Relaxed structures: Fm-3m Al(100) on I-43m Ca4Al6O13(100)

10 cells of Al(100) on 1 of Ca4Al6O13(100), with [021] along [001]; the film is strained by −1.2% and −1.2% in the plane and +1.6% along its normal. The learned potential PET-MAD placed the film on the substrate, for up to three pairs of terminations. DFT then relaxed up to 6 Å on each side of the interface, with the rest of the substrate held and the rest of the film rigid, and the same atoms of each slab alone.

The interface (Al90Ca20O65), relaxed in r2SCAN+rVV10:
175
Lattice="8.7841 0 0 0 8.7841 0 0 0 48" pbc="T T F"
O 0.798 2.04 6.593
Ca 3.032 1.887 6.669
Al 0.293 3.564 7.163
O 1.289 4.854 7.595
O 4.991 1.2 7.689
Ca 7.353 1.173 7.792
O 7.483 3.464 7.751
O 5.714 5.687 8.251
O 3.197 3.094 8.416
Al 2.229 4.425 8.998
Al 6.621 4.373 8.972
Al 4.478 2.107 9.108
Al 4.611 6.43 9.265
O 8.444 0.33 9.44
O 5.654 3.172 9.849
O 3.149 5.717 9.766
O 7.582 5.138 10.229
O 3.624 1.178 10.33
O 1.282 3.696 10.294
Ca 1.317 1.418 10.439
O 5.221 7.58 10.352
Ca 7.533 7.421 10.458
Al 0.001 4.402 11.252
Al 4.389 8.777 11.343
Ca 5.776 3.036 12.111
Ca 2.992 5.713 12.116
O 0.766 5.644 12.23
O 5.582 0.815 12.315
O 8.02 3.184 12.253
O 3.183 7.943 12.298
O 1.229 1.229 12.7
O 7.555 7.555 12.7
Al 2.196 0 13.488
Al 6.588 0 13.488
Al 0 2.196 13.488
O 4.392 4.392 13.488
Al 0 6.588 13.488
O 7.555 1.229 14.274
O 1.229 7.555 14.274
O 3.163 0.787 14.717
O 0.787 3.163 14.717
O 7.997 5.621 14.717
O 5.621 7.997 14.717
Ca 3.043 3.043 14.837
Ca 5.742 5.742 14.837
Al 4.392 0 15.683
Al 0 4.392 15.683
Ca 7.434 1.349 16.53
Ca 1.349 7.434 16.53
O 5.179 1.229 16.65
O 7.555 3.605 16.65
O 1.229 5.179 16.65
O 3.605 7.555 16.65
O 3.163 3.163 17.093
O 5.621 5.621 17.093
O 0 0 17.88
Al 4.392 2.196 17.88
Al 2.196 4.392 17.88
Al 6.588 4.392 17.88
Al 4.392 6.588 17.88
O 5.621 3.163 18.666
O 3.163 5.621 18.666
O 3.605 1.229 19.109
O 1.229 3.605 19.109
O 7.555 5.179 19.109
O 5.179 7.555 19.109
Ca 1.349 1.349 19.229
Ca 7.434 7.434 19.229
Al 4.392 0 20.075
Al 0 4.392 20.075
Ca 5.742 3.043 20.922
Ca 3.043 5.742 20.922
O 5.621 0.787 21.042
O 7.997 3.163 21.042
O 0.787 5.621 21.042
O 3.163 7.997 21.042
O 1.229 1.229 21.485
O 7.555 7.555 21.485
Al 2.196 0 22.272
Al 6.588 0 22.272
Al 0 2.196 22.272
O 4.392 4.392 22.272
Al 0 6.588 22.272
O 7.555 1.229 23.059
O 1.229 7.555 23.059
O 5.6 7.916 23.439
O 3.166 0.794 23.49
O 7.987 5.636 23.508
Ca 3.005 3.042 23.627
O 0.731 3.156 23.555
Ca 5.762 5.699 23.726
Al 4.424 8.773 24.399
Al 0.007 4.446 24.505
O 5.229 1.245 25.293
Ca 7.552 1.507 25.288
Ca 1.306 7.487 25.303
O 3.644 7.539 25.393
O 7.55 3.792 25.545
O 1.25 5.198 25.46
O 3.237 3.28 25.884
O 5.664 5.711 26.202
O 0.302 0.334 26.364
Al 4.37 2.128 26.551
Al 4.168 6.438 26.573
Al 2.154 4.4 26.74
Al 6.56 4.352 26.862
O 5.728 2.915 27.363
O 3.01 5.704 27.533
O 3.818 1.017 27.775
O 1.183 3.445 27.831
Ca 1.535 1.143 27.954
O 7.374 4.775 28.426
Ca 5.908 1.178 28.711
Al 8.686 3.653 28.945
O 8.169 1.982 29.293
Al 6.743 5.295 30.08
Al 8.301 1.72 31.059
Al 4.199 6.182 31.113
Al 3.02 3.675 31.236
Al 1.463 7.194 31.216
Al 7.401 7.768 31.19
Al 2.25 1.025 31.337
Al 4.84 0.127 31.416
Al 5.656 2.945 31.364
Al 0.415 4.641 31.359
Al 0.43 0.127 33.194
Al 6.625 1.038 33.224
Al 1.291 2.77 33.207
Al 7.469 3.677 33.226
Al 2.244 5.428 33.238
Al 3.952 1.925 33.29
Al 4.837 4.573 33.31
Al 8.353 6.302 33.285
Al 5.725 7.157 33.294
Al 3.076 8.025 33.278
Al 8.364 1.925 35.249
Al 4.843 0.148 35.284
Al 2.191 1.017 35.265
Al 5.735 2.773 35.297
Al 3.091 3.663 35.276
Al 0.475 4.543 35.294
Al 6.617 5.409 35.286
Al 3.955 6.303 35.303
Al 1.309 7.189 35.283
Al 7.467 8.081 35.297
Al 0.451 0.15 37.262
Al 6.6 1.028 37.262
Al 3.965 1.907 37.262
Al 1.33 2.785 37.262
Al 7.479 3.664 37.262
Al 4.843 4.542 37.262
Al 2.208 5.421 37.262
Al 8.357 6.299 37.262
Al 5.722 7.177 37.262
Al 3.087 8.056 37.262
Al 4.84 0.151 39.297
Al 2.205 1.029 39.297
Al 8.354 1.908 39.297
Al 5.719 2.786 39.297
Al 3.083 3.664 39.297
Al 0.448 4.543 39.297
Al 6.597 5.421 39.297
Al 3.962 6.3 39.297
Al 1.327 7.178 39.297
Al 7.475 8.056 39.297
Al 0.449 0.151 41.345
Al 6.598 1.03 41.345
Al 3.962 1.908 41.345
Al 1.327 2.787 41.345
Al 7.476 3.665 41.345
Al 4.841 4.543 41.345
Al 2.206 5.422 41.345
Al 8.354 6.3 41.345
Al 5.719 7.179 41.345
Al 3.084 8.057 41.345

The strained slab of Fm-3m Al(100) alone (Al60), relaxed in r2SCAN+rVV10:
60
Lattice="8.7841 0 0 0 8.7841 0 0 0 24" pbc="T T F"
Al 4.841 0.156 7.032
Al 2.205 1.034 7.032
Al 8.354 1.913 7.032
Al 5.719 2.791 7.032
Al 3.084 3.669 7.032
Al 0.449 4.548 7.032
Al 6.598 5.426 7.032
Al 3.962 6.305 7.032
Al 1.327 7.183 7.032
Al 7.476 8.061 7.032
Al 0.449 0.156 9.019
Al 6.598 1.034 9.019
Al 3.962 1.913 9.019
Al 1.327 2.791 9.019
Al 7.476 3.669 9.019
Al 4.841 4.548 9.019
Al 2.206 5.426 9.019
Al 8.354 6.305 9.019
Al 5.719 7.183 9.019
Al 3.084 8.061 9.019
Al 4.841 0.156 11.05
Al 2.206 1.034 11.05
Al 8.354 1.912 11.05
Al 5.719 2.791 11.05
Al 3.084 3.669 11.05
Al 0.449 4.548 11.05
Al 6.598 5.426 11.05
Al 3.962 6.305 11.05
Al 1.327 7.183 11.05
Al 7.476 8.061 11.05
Al 0.449 0.155 13.017
Al 6.598 1.034 13.017
Al 3.962 1.912 13.017
Al 1.327 2.791 13.017
Al 7.476 3.669 13.017
Al 4.841 4.548 13.017
Al 2.206 5.426 13.017
Al 8.354 6.304 13.017
Al 5.719 7.183 13.017
Al 3.084 8.061 13.017
Al 4.838 0.156 15.052
Al 2.202 1.035 15.052
Al 8.351 1.913 15.052
Al 5.716 2.792 15.052
Al 3.081 3.67 15.052
Al 0.446 4.548 15.052
Al 6.595 5.427 15.052
Al 3.959 6.305 15.052
Al 1.324 7.184 15.052
Al 7.473 8.062 15.052
Al 0.446 0.157 17.1
Al 6.595 1.035 17.1
Al 3.96 1.914 17.1
Al 1.325 2.792 17.1
Al 7.474 3.671 17.1
Al 4.838 4.549 17.1
Al 2.203 5.427 17.1
Al 8.352 6.306 17.1
Al 5.717 7.184 17.1
Al 3.082 8.063 17.1
